Relaxed structures: AgMg(110) on TiN(001) (rock salt structure)

The metal film is strained to fit the substrate, and the learned potential PET-MAD placed it. DFT then relaxed the substrate's upper half and the film's two nearest planes, with the rest of the film rigid.

The interface (24 Ag, 24 Mg, 40 N and 40 Ti atoms), relaxed in r2SCAN+rVV10:
128
Lattice="2.9876 5.9753 0 -11.9505 5.9753 0 0 0 27.1371" pbc="T T F"
N 0 0 5.5
N -5.976 2.987 5.5
N -2.988 2.987 5.5
N 0 2.987 5.5
N -8.963 5.975 5.5
N -5.976 5.975 5.5
N -2.988 5.975 5.5
N 0 5.975 5.5
N -8.963 8.963 5.5
N -5.976 8.963 5.5
Ti -1.494 1.493 5.66
Ti -7.469 4.481 5.66
Ti -4.482 4.481 5.66
Ti -1.494 4.481 5.66
Ti 1.494 4.481 5.66
Ti -10.457 7.469 5.66
Ti -7.469 7.469 5.66
Ti -4.482 7.469 5.66
Ti -1.494 7.469 5.66
Ti -7.469 10.456 5.66
Ti 0 0 7.657
N -1.494 1.494 7.657
Ti -5.975 2.988 7.657
Ti -2.988 2.988 7.657
Ti 0 2.988 7.657
N -7.469 4.481 7.657
N -4.481 4.481 7.657
N -1.494 4.481 7.657
N 1.494 4.481 7.657
Ti -8.963 5.975 7.657
Ti -5.975 5.975 7.657
Ti -2.988 5.975 7.657
Ti 0 5.975 7.657
N -10.457 7.469 7.657
N -7.469 7.469 7.657
N -4.481 7.469 7.657
N -1.494 7.469 7.657
Ti -8.963 8.963 7.657
Ti -5.975 8.963 7.657
N -7.469 10.457 7.657
Ti -7.472 4.471 9.748
Ti -1.495 7.466 9.746
N 0.001 0.006 9.82
Ti -1.487 1.504 9.799
N -2.989 2.988 9.807
N 0.004 2.993 9.802
Ti -4.493 4.473 9.798
Ti -1.494 4.482 9.755
Ti 1.493 4.499 9.766
N -8.966 5.972 9.798
N -5.979 5.968 9.811
N -2.994 5.965 9.8
N 0.004 5.985 9.796
Ti -10.461 7.472 9.753
Ti -7.465 7.469 9.762
Ti -4.486 7.451 9.791
N -8.966 8.966 9.803
N -5.979 8.955 9.808
N -2.995 8.953 9.795
Ti -7.479 10.453 9.773
Ti 0.026 3.025 11.848
N -7.484 4.467 11.832
Ti -2.953 5.925 11.848
Ti -8.949 5.963 11.812
Ti -0.01 6.013 11.836
N -1.497 7.46 11.841
Ti -3.022 8.93 11.829
Ti -8.986 8.968 11.848
Ti -3.001 2.998 11.872
N -1.487 4.488 11.856
N 1.489 4.503 11.885
Ti -11.928 5.976 11.899
Ti -6.008 5.968 11.88
N -10.447 7.474 11.855
N -7.481 7.466 11.884
Ti -5.995 8.956 11.868
N -7.47 10.452 11.897
N -1.477 1.529 11.98
N -4.52 4.45 11.967
N -4.472 7.437 11.967
Mg -1.389 1.877 14.299
Mg -4.934 4.184 14.292
Mg -4.039 7.203 14.267
Ag -1.19 7.37 14.463
Ag -2.315 4.687 14.63
Mg 0.405 4.936 14.608
Ag -10.481 8.428 14.622
Mg -7.62 9.037 14.649
Ag -4.818 9.761 14.581
Ag -6.566 6.413 14.813
Mg -9.253 6.042 14.881
Ag -8.906 11.536 14.881
Ag -2.942 8.548 16.64
Mg -3.24 3.022 16.811
Ag -0.555 3.494 16.821
Ag -4.452 5.548 16.848
Mg -1.709 6.063 16.948
Ag 1.053 6.539 16.931
Mg -5.648 8.069 16.915
Mg -11.164 7.068 17.034
Ag -8.369 7.553 16.991
Mg -9.746 9.95 16.979
Ag -7.021 10.482 17.042
Mg -7.205 5.001 17.051
Mg -1.227 2.044 19.269
Mg -5.21 4.036 19.269
Ag -2.472 4.534 19.269
Mg 0.267 5.032 19.269
Mg -9.194 6.028 19.269
Ag -6.455 6.526 19.269
Mg -3.716 7.024 19.269
Ag -0.978 7.522 19.269
Ag -10.439 8.517 19.269
Mg -7.7 9.015 19.269
Ag -4.961 9.513 19.269
Ag -8.945 11.505 19.269
Mg -3.219 3.04 21.593
Ag -0.48 3.538 21.593
Mg -7.202 5.032 21.593
Ag -4.463 5.53 21.593
Mg -1.725 6.028 21.593
Ag 1.014 6.526 21.593
Mg -11.186 7.024 21.593
Ag -8.447 7.522 21.593
Mg -5.708 8.02 21.593
Ag -2.97 8.517 21.593
Mg -9.692 10.011 21.593
Ag -6.953 10.509 21.593

The strained film alone (24 Ag and 24 Mg atoms), relaxed in r2SCAN+rVV10:
48
Lattice="2.9876 5.9753 0 -11.9505 5.9753 0 0 0 27.1371" pbc="T T F"
Mg -1.243 2.054 14.503
Mg -5.175 4.015 14.48
Mg 0.282 5.025 14.463
Mg -9.219 6.043 14.465
Mg -3.752 7.042 14.484
Mg -7.679 9.004 14.498
Ag -2.446 4.594 14.778
Ag -6.485 6.467 14.777
Ag -1.005 7.47 14.775
Ag -10.433 8.528 14.762
Ag -4.934 9.572 14.777
Ag -8.949 11.498 14.774
Ag -0.476 3.547 16.897
Ag -4.463 5.53 16.896
Ag 1.011 6.516 16.899
Ag -8.451 7.51 16.9
Ag -2.971 8.517 16.901
Ag -6.947 10.521 16.896
Mg -3.216 3.039 16.968
Mg -7.196 5.03 17.013
Mg -1.728 6.03 17.011
Mg -11.193 7.028 16.983
Mg -5.712 8.022 16.965
Mg -9.683 10.007 16.99
Mg -1.227 2.044 19.269
Mg -5.21 4.036 19.269
Ag -2.472 4.534 19.269
Mg 0.267 5.032 19.269
Mg -9.194 6.028 19.269
Ag -6.455 6.526 19.269
Mg -3.716 7.024 19.269
Ag -0.978 7.522 19.269
Ag -10.439 8.517 19.269
Mg -7.7 9.015 19.269
Ag -4.961 9.513 19.269
Ag -8.945 11.505 19.269
Mg -3.219 3.04 21.593
Ag -0.48 3.538 21.593
Mg -7.202 5.032 21.593
Ag -4.463 5.53 21.593
Mg -1.725 6.028 21.593
Ag 1.014 6.526 21.593
Mg -11.186 7.024 21.593
Ag -8.447 7.522 21.593
Mg -5.708 8.02 21.593
Ag -2.97 8.517 21.593
Mg -9.692 10.011 21.593
Ag -6.953 10.509 21.593

The substrate's slab alone (40 N and 40 Ti atoms), relaxed in r2SCAN+rVV10:
80
Lattice="2.9876 5.9753 0 -11.9505 5.9753 0 0 0 27.1371" pbc="T T F"
N 0 0 5.5
N -5.976 2.987 5.5
N -2.988 2.987 5.5
N 0 2.987 5.5
N -8.963 5.975 5.5
N -5.976 5.975 5.5
N -2.988 5.975 5.5
N 0 5.975 5.5
N -8.963 8.963 5.5
N -5.976 8.963 5.5
Ti -1.494 1.493 5.66
Ti -7.469 4.481 5.66
Ti -4.482 4.481 5.66
Ti -1.494 4.481 5.66
Ti 1.494 4.481 5.66
Ti -10.457 7.469 5.66
Ti -7.469 7.469 5.66
Ti -4.482 7.469 5.66
Ti -1.494 7.469 5.66
Ti -7.469 10.456 5.66
Ti 0 0 7.657
N -1.494 1.494 7.657
Ti -5.975 2.988 7.657
Ti -2.988 2.988 7.657
Ti 0 2.988 7.657
N -7.469 4.481 7.657
N -4.481 4.481 7.657
N -1.494 4.481 7.657
N 1.494 4.481 7.657
Ti -8.963 5.975 7.657
Ti -5.975 5.975 7.657
Ti -2.988 5.975 7.657
Ti 0 5.975 7.657
N -10.457 7.469 7.657
N -7.469 7.469 7.657
N -4.481 7.469 7.657
N -1.494 7.469 7.657
Ti -8.963 8.963 7.657
Ti -5.975 8.963 7.657
N -7.469 10.457 7.657
N 0 0 9.787
Ti -1.493 1.494 9.751
N -5.975 2.988 9.787
N -2.987 2.988 9.787
N 0 2.988 9.787
Ti -7.469 4.481 9.751
Ti -4.481 4.481 9.751
Ti -1.493 4.481 9.751
Ti 1.494 4.481 9.751
N -8.963 5.975 9.787
N -5.975 5.975 9.787
N -2.987 5.975 9.787
N 0 5.975 9.787
Ti -10.456 7.469 9.751
Ti -7.469 7.469 9.751
Ti -4.481 7.469 9.751
Ti -1.493 7.469 9.751
N -8.963 8.963 9.787
N -5.975 8.963 9.787
Ti -7.469 10.457 9.751
Ti 0.001 0 11.773
Ti -5.975 2.988 11.773
Ti -2.987 2.988 11.773
Ti 0.001 2.988 11.773
Ti -8.962 5.975 11.773
Ti -5.975 5.975 11.773
Ti -2.987 5.975 11.773
Ti 0.001 5.975 11.773
Ti -8.962 8.963 11.773
Ti -5.975 8.963 11.773
N -1.493 1.494 11.93
N -7.469 4.481 11.93
N -4.481 4.481 11.93
N -1.493 4.481 11.93
N 1.494 4.481 11.93
N -10.456 7.469 11.93
N -7.469 7.469 11.93
N -4.481 7.469 11.93
N -1.493 7.469 11.93
N -7.469 10.457 11.93

The strained film alone (24 Ag and 24 Mg atoms), relaxed in r2SCAN+rVV10:
48
Lattice="2.9876 5.9753 0 -11.9505 5.9753 0 0 0 27.1371" pbc="T T F"
Mg -1.253 1.902 13.999
Mg -5.237 3.894 13.999
Mg 0.241 4.89 13.999
Mg -9.22 5.886 13.999
Mg -3.743 6.882 13.999
Mg -7.726 8.873 13.999
Ag -2.497 4.391 14.336
Ag -6.48 6.383 14.336
Ag -1.003 7.379 14.336
Ag -10.464 8.375 14.336
Ag -4.986 9.371 14.336
Ag -8.97 11.363 14.336
Ag -0.504 3.393 16.42
Ag -4.487 5.385 16.42
Ag 0.99 6.381 16.42
Ag -8.471 7.377 16.42
Ag -2.994 8.373 16.42
Ag -6.977 10.364 16.42
Mg -3.242 2.895 16.553
Mg -7.225 4.887 16.553
Mg -1.748 5.883 16.553
Mg -11.209 6.879 16.553
Mg -5.732 7.875 16.553
Mg -9.715 9.867 16.553
Mg -1.249 1.899 18.827
Mg -5.233 3.891 18.827
Ag -2.494 4.389 18.827
Mg 0.245 4.887 18.827
Mg -9.216 5.883 18.827
Ag -6.478 6.38 18.827
Mg -3.739 6.878 18.827
Ag -1 7.376 18.827
Ag -10.461 8.372 18.827
Mg -7.722 8.87 18.827
Ag -4.984 9.368 18.827
Ag -8.967 11.36 18.827
Mg -3.241 2.895 21.152
Ag -0.502 3.393 21.152
Mg -7.225 4.887 21.152
Ag -4.486 5.385 21.152
Mg -1.747 5.883 21.152
Ag 0.992 6.38 21.152
Mg -11.208 6.878 21.152
Ag -8.469 7.376 21.152
Mg -5.731 7.874 21.152
Ag -2.992 8.372 21.152
Mg -9.714 9.866 21.152
Ag -6.975 10.364 21.152
